Relaxed structures from a DFT study of a Si dangling bond (backed by three Si, a model of the Pb1 centre) near the interface of Si4O5N2 on Si(001)

They can include metastable forms and reference structures, such as a clean host or a free molecule. Learned potentials proposed many of the starting structures, and made any amorphous part.

A reaction's end (H8N22O55Si154), relaxed in HSE06:
239
Lattice="11.5491 0 0 0 11.5491 0 -0.5436 -0.5228 28.8671" pbc="T T T"
O 10.892 7.321 0.168
O 3.513 11.253 0.544
Si 9.281 3.846 0.579
O 5.169 6.017 0.602
Si 10.053 11.426 0.631
Si 2.211 3.557 0.653
Si 4.584 7.522 0.692
Si 5.123 11.225 0.715
O 0.104 11.359 0.706
Si 5.206 3.282 0.828
Si 1.83 11.345 0.881
Si 9.444 7.446 1.012
Si 2.284 7.548 1.042
Si 9.459 1.828 1.874
O 5.597 8.041 1.855
Si 1.799 5.497 2.041
Si 9.452 9.544 2.028
Si 1.84 1.764 2.129
Si 5.472 5.229 2.05
Si 5.529 1.48 2.169
Si 9.375 5.515 2.234
Si 1.801 9.464 2.258
Si 5.598 9.614 2.353
Si 7.562 1.757 3.347
Si 11.362 1.838 3.357
Si 11.404 5.547 3.431
Si 7.39 5.593 3.439
Si 3.647 5.545 3.517
Si 11.345 9.452 3.46
Si 7.609 9.599 3.509
Si 3.671 1.7 3.584
Si 3.653 9.56 3.675
Si 11.357 11.437 4.748
Si 7.489 3.664 4.789
Si 11.381 3.671 4.835
Si 11.36 7.506 4.789
Si 7.494 7.568 4.77
Si 7.576 -0.065 4.858
Si 3.688 3.654 4.898
Si 3.679 7.52 4.851
Si 3.633 11.428 5.015
Si 9.428 7.517 6.148
Si 9.491 -0.112 6.193
Si 1.74 3.67 6.224
Si 5.617 3.664 6.229
Si 9.431 3.69 6.169
Si 1.728 7.527 6.177
Si 5.608 7.545 6.195
Si 1.661 11.425 6.225
Si 5.634 11.418 6.221
Si 9.437 5.617 7.547
Si 1.704 9.472 7.521
Si 9.449 9.472 7.509
Si 1.72 1.766 7.597
Si 5.613 1.755 7.598
Si 9.461 1.783 7.574
Si 1.74 5.618 7.566
Si 5.62 5.618 7.56
Si 5.605 9.476 7.553
Si 3.668 1.745 8.919
Si 7.535 1.749 8.935
Si 3.681 5.626 8.922
Si 7.53 5.623 8.933
Si 11.363 5.623 8.931
Si 3.638 9.492 8.868
Si 7.536 9.485 8.901
Si 11.36 9.481 8.9
Si 11.37 1.771 8.957
Si -0.172 -0.168 10.31
Si 3.654 -0.174 10.283
Si 7.524 -0.167 10.315
Si -0.168 3.687 10.293
Si 3.677 3.669 10.259
Si 7.521 3.676 10.263
Si -0.17 7.584 10.269
Si 3.651 7.594 10.251
Si 7.53 7.576 10.268
Si 9.437 3.64 11.607
Si 1.771 3.654 11.639
Si 5.597 3.679 11.618
Si 9.462 7.604 11.619
Si 5.581 7.657 11.598
Si 1.762 -0.175 11.688
Si 5.564 -0.165 11.656
Si 9.456 -0.159 11.677
Si 1.746 7.56 11.656
Si 9.484 5.611 12.83
Si 5.537 5.691 12.832
Si 5.565 1.755 13.009
Si 9.444 1.759 13.047
Si 1.757 5.586 12.959
Si 1.747 1.752 13.059
Si 1.802 9.46 13.081
Si 5.616 9.518 13.104
Si 9.448 9.491 13.069
Si 7.516 5.773 14.025
Si -0.213 5.44 14.242
Si 3.7 5.67 14.299
Si -0.184 1.712 14.435
Si 7.482 1.722 14.373
Si 3.677 1.81 14.431
Si -0.154 9.419 14.397
Si 3.715 9.454 14.522
Si 7.556 9.622 14.509
Si 7.333 3.86 15.274
Si -0.123 7.362 15.527
Si 7.533 7.539 15.576
Si 3.615 3.807 15.736
Si -0.185 -0.232 15.803
Si 3.735 -0.103 15.81
Si -0.263 3.618 15.826
Si 3.743 7.465 15.862
Si 7.62 -0.015 16.051
Si 9.068 3.861 16.741
Si 5.627 4.444 16.784
Si 9.486 7.074 16.768
Si 5.79 6.793 16.941
Si 1.695 6.874 16.918
Si 1.747 0.186 17.015
H 1.731 1.685 17.016
Si 1.707 4.371 17.053
Si 5.576 -0.038 17.308
N 9.291 5.424 17.416
Si 9.681 -0.038 17.472
O 8.298 2.754 17.761
O 1.397 7.834 18.227
O 5.359 10.12 18.211
O 6.039 3.947 18.329
N 5.646 1.346 18.423
N 9.762 7.633 18.405
O 9.476 10.232 18.45
O 10.239 1.109 18.539
O 1.979 3.713 18.543
O 6.298 6.974 18.498
Si 6.899 2.597 18.591
Si 9.698 6.011 18.947
Si 1.846 -0.049 19.353
Si 9.388 8.939 19.412
O 11.128 5.455 19.467
N 3.559 -0.098 19.613
O 3.423 8.674 19.572
Si 4.43 9.948 19.554
Si 1.818 8.373 19.682
Si 4.539 1.325 19.784
N 1.047 1.49 19.944
Si 7.144 7.069 19.879
Si 10.872 1.317 20.036
Si 1.922 3.043 20.02
N 7.803 8.673 20.012
O 7.404 2.316 20.094
N 8.49 5.934 20.131
N 1.196 9.99 20.052
N 3.481 2.525 20.566
O 1.363 7.106 20.678
O 10.38 9.029 20.748
O 7.56 -0.297 20.82
Si 0.448 5.71 20.815
O 5.416 9.715 20.811
O 10.624 -0.009 20.916
O 10.151 2.484 20.906
H 6.147 6.848 20.929
O 1.326 4.302 20.964
Si 7.018 9.748 21.068
Si 7.045 1.192 21.225
Si -0.092 10.188 21.174
N 5.367 1.166 21.332
Si 9.021 5.655 21.734
N 10.758 5.889 22.034
H 2.902 0.523 22.087
Si 3.881 1.613 22.064
O 8.651 4.161 22.224
Si 9.253 2.669 22.265
O 7.982 1.67 22.45
O 8.094 6.693 22.565
O 7.319 9.27 22.599
O 0.539 10.36 22.678
Si 7.229 7.822 23.316
O 5.64 7.447 23.373
O 3.965 2.04 23.637
O 10.157 2.424 23.574
H 1.308 4.805 23.724
Si 10.962 6.177 23.723
O 10.807 7.765 24.081
Si 1.005 10.9 24.156
H 7.09 4.385 24.339
N 0.857 5.48 24.325
O 3.242 8.108 24.349
O 2.506 -0.048 24.374
O 9.647 5.56 24.457
O 0.044 0.547 24.646
Si 4.721 7.516 24.699
Si 3.589 1.053 24.912
N 7.829 7.763 24.92
Si 10.476 1.669 24.959
N 7.115 4.965 25.164
N 0.889 9.501 25.156
Si 8.384 6.103 25.317
O 4.894 0.255 25.441
O 4.609 6.03 25.365
Si 10.908 8.756 25.358
Si 2.207 8.495 25.541
O 9.81 9.925 25.504
O 9.215 0.916 25.64
N 5.37 8.618 25.846
O 10.986 2.79 25.99
Si 1.345 5.553 25.98
Si 7.056 8.838 26.041
N 7.27 10.557 26.016
O 3.041 1.974 26.119
Si 5.741 5.15 26.163
O 1.827 7.083 26.224
Si 8.885 11.021 26.29
O 2.481 4.484 26.398
Si 5.934 -0.079 26.661
O 10.912 7.92 26.734
O 2.966 9.394 26.676
N 5.103 3.683 26.789
N 8.875 6.177 26.938
Si 3.409 3.301 27.018
N -0.006 5.264 27.012
Si 4.483 9.103 27.22
O 6.482 1.309 27.287
Si -0.4 3.62 27.362
O 6.298 6.049 27.404
Si 10.457 6.522 27.44
H 1.926 10.389 27.42
H 0.34 10.669 27.546
O 7.457 8.387 27.552
Si 6.082 2.762 27.924
Si 7.628 6.801 27.946
N 5.153 10.528 27.905
O 1.208 10.878 27.905
O 9.191 11.013 27.884
O 0.749 2.861 28.183
O 4.353 7.9 28.26
O 9.903 3.574 28.356
O 7.441 3.454 28.453
H 1.26 7.188 28.526
N 3.206 2.99 28.726

A reaction's end (H8N22O55Si154), relaxed in HSE06:
239
Lattice="11.5491 0 0 0 11.5491 0 -0.5436 -0.5228 28.8671" pbc="T T T"
O 10.909 7.246 0.131
O 0.417 11.28 0.358
O 3.304 11.296 0.375
Si 10.319 11.396 0.528
Si 9.296 3.82 0.555
Si 4.949 11.251 0.636
Si 2.193 3.609 0.665
O 5.255 6.076 0.684
Si 5.167 3.324 0.814
Si 4.653 7.576 0.762
Si 9.477 7.421 0.985
Si 2.347 7.718 1.178
Si 1.864 11.361 1.188
Si 9.579 1.784 1.822
O 5.658 8.117 1.922
Si 1.803 5.585 2.039
Si 9.575 9.556 1.975
Si 5.477 1.487 2.12
Si 5.5 5.234 2.095
Si 1.852 1.867 2.243
Si 9.392 5.499 2.225
Si 5.577 9.711 2.335
Si 1.844 9.503 2.557
Si 7.586 1.735 3.261
Si 11.365 1.879 3.425
Si 11.412 5.573 3.438
Si 7.658 9.674 3.427
Si 3.659 5.591 3.528
Si 7.424 5.602 3.454
Si 3.711 1.748 3.643
Si 11.322 9.477 3.578
Si 3.757 9.611 3.825
Si 7.519 7.621 4.725
Si 11.36 -0.068 4.815
Si 7.607 -0.035 4.839
Si 7.517 3.649 4.759
Si 11.358 7.503 4.84
Si 3.709 3.71 4.93
Si 11.387 3.721 4.875
Si 3.723 7.533 4.909
Si 3.674 -0.048 5.105
Si 9.486 -0.069 6.227
Si 1.756 3.698 6.25
Si 5.657 3.688 6.23
Si 9.429 3.711 6.186
Si 1.747 7.549 6.202
Si 9.416 7.544 6.165
Si 5.665 7.567 6.21
Si 1.677 -0.093 6.27
Si 5.691 -0.09 6.255
Si 1.718 9.492 7.545
Si 9.454 9.5 7.523
Si 1.732 1.8 7.629
Si 5.646 1.794 7.621
Si 9.466 1.819 7.605
Si 1.756 5.643 7.591
Si 5.665 5.638 7.571
Si 9.427 5.641 7.561
Si 5.633 9.501 7.566
Si 3.69 1.769 8.932
Si 3.709 5.647 8.926
Si 11.365 5.646 8.938
Si 3.659 9.512 8.876
Si 7.55 9.508 8.924
Si 11.367 9.504 8.913
Si 7.55 1.784 8.972
Si 11.378 1.798 8.98
Si 7.544 5.643 8.969
Si 3.666 -0.154 10.29
Si -0.165 -0.146 10.323
Si 7.533 -0.143 10.334
Si -0.164 3.715 10.309
Si 3.693 3.692 10.269
Si 7.532 3.702 10.299
Si -0.167 7.605 10.278
Si 3.667 7.613 10.258
Si 7.54 7.6 10.29
Si 1.781 3.674 11.644
Si 5.603 3.698 11.638
Si 9.448 3.661 11.63
Si 9.471 7.624 11.635
Si 5.588 7.677 11.613
Si 1.772 -0.157 11.694
Si 5.57 -0.147 11.667
Si 9.465 -0.14 11.692
Si 1.754 7.576 11.658
Si 9.489 5.632 12.846
Si 5.539 5.71 12.845
Si 5.566 1.77 13.02
Si 1.761 5.604 12.964
Si 1.751 1.77 13.063
Si 9.449 1.775 13.062
Si 1.807 9.476 13.083
Si 5.618 9.537 13.114
Si 9.453 9.51 13.081
Si 7.518 5.787 14.034
Si -0.207 5.452 14.25
Si 3.699 5.684 14.304
Si -0.179 1.723 14.443
Si 7.482 1.733 14.381
Si 3.677 1.823 14.438
Si -0.148 9.433 14.402
Si 3.715 9.469 14.527
Si 7.557 9.64 14.516
Si 7.326 3.87 15.275
Si -0.124 7.374 15.528
Si 7.527 7.557 15.578
Si 3.612 3.82 15.739
Si -0.187 -0.222 15.809
Si 3.731 -0.09 15.815
Si -0.265 3.628 15.833
Si 3.737 7.478 15.863
Si 7.614 -0.001 16.06
Si 9.059 3.867 16.74
Si 5.622 4.455 16.787
Si 9.479 7.087 16.762
Si 5.779 6.806 16.935
Si 1.691 6.88 16.917
Si 1.744 0.198 17.018
H 1.728 1.698 17.013
Si 1.704 4.378 17.058
Si 5.567 -0.029 17.317
N 9.278 5.436 17.398
Si 9.673 -0.032 17.474
O 8.289 2.766 17.766
O 1.39 7.843 18.218
O 5.35 10.127 18.213
O 6.032 3.957 18.332
N 5.634 1.356 18.429
N 9.749 7.639 18.399
O 9.46 10.235 18.444
O 10.23 1.115 18.539
O 1.983 3.712 18.541
O 6.274 6.992 18.491
Si 6.89 2.605 18.599
Si 9.682 6.015 18.934
Si 1.838 -0.046 19.352
O 11.115 5.454 19.437
Si 9.373 8.942 19.408
N 3.551 -0.094 19.614
O 3.412 8.676 19.571
Si 4.419 9.951 19.557
Si 1.807 8.376 19.677
Si 4.527 1.33 19.793
N 1.037 1.492 19.94
Si 7.123 7.074 19.871
Si 10.863 1.317 20.038
Si 1.911 3.044 20.02
N 7.79 8.673 20.009
N 1.182 9.992 20.033
O 7.393 2.316 20.099
N 8.459 5.926 20.102
N 3.468 2.528 20.575
O 1.341 7.105 20.663
O 10.368 9.029 20.737
O 7.545 -0.298 20.817
Si 0.425 5.709 20.795
O 5.405 9.714 20.813
O 10.614 -0.012 20.91
O 10.141 2.483 20.908
H 6.124 6.847 20.917
O 1.299 4.299 20.951
Si 7.007 9.747 21.071
Si 7.033 1.19 21.23
Si -0.1 10.184 21.164
N 5.354 1.169 21.339
Si 8.985 5.645 21.706
N 10.713 5.881 21.988
H 2.886 0.52 22.08
Si 3.866 1.609 22.074
O 8.617 4.152 22.203
Si 9.238 2.668 22.265
O 7.975 1.66 22.453
O 8.074 6.693 22.537
O 7.31 9.268 22.601
O 0.547 10.339 22.652
Si 7.222 7.816 23.312
O 5.64 7.43 23.368
O 10.145 2.437 23.576
O 3.945 2.017 23.653
H 1.037 4.537 23.682
Si 10.922 6.145 23.675
O 10.81 7.723 24.058
Si 1.008 10.862 24.142
N 0.792 5.363 24.211
H 7.045 4.385 24.314
O 3.254 8.12 24.302
O 2.512 -0.094 24.354
O 9.605 5.535 24.416
O 0.044 0.527 24.582
Si 4.711 7.518 24.687
Si 3.598 0.988 24.906
Si 10.483 1.634 24.933
N 7.825 7.745 24.915
N 7.085 4.952 25.147
N 0.88 9.463 25.113
Si 8.363 6.08 25.299
Si 10.908 8.73 25.329
O 4.932 0.206 25.383
O 4.587 6.036 25.372
O 9.79 9.888 25.444
Si 2.193 8.455 25.5
O 9.217 0.888 25.61
Si 1.31 5.452 25.846
N 5.377 8.601 25.849
O 11.028 2.72 25.985
O 1.772 6.984 26.017
Si 7.057 8.816 26.047
N 7.279 10.537 26.061
O 3.084 1.855 26.171
O 2.415 4.317 26.201
Si 5.718 5.145 26.153
Si 8.912 10.989 26.265
Si 5.917 -0.103 26.653
O 10.868 7.883 26.699
O 2.944 9.269 26.664
N 5.076 3.676 26.776
N 8.869 6.13 26.918
Si 3.386 3.256 26.964
N 0 5.208 26.954
Si 4.443 9.073 27.199
O 6.435 1.294 27.292
Si -0.406 3.583 27.337
O 6.297 6.017 27.405
Si 10.467 6.466 27.392
O 7.47 8.355 27.553
Si 6.049 2.753 27.918
H 2.696 6.144 27.863
Si 7.635 6.768 27.931
N 5.065 10.536 27.88
O 9.268 10.99 27.853
O 0.688 2.837 28.247
H 2.886 5.536 28.249
O 9.854 3.576 28.278
O 4.422 7.922 28.315
O 7.409 3.407 28.497
H 0.54 8.286 28.534
O 1.285 7.686 28.563
N 3.17 3.057 28.704
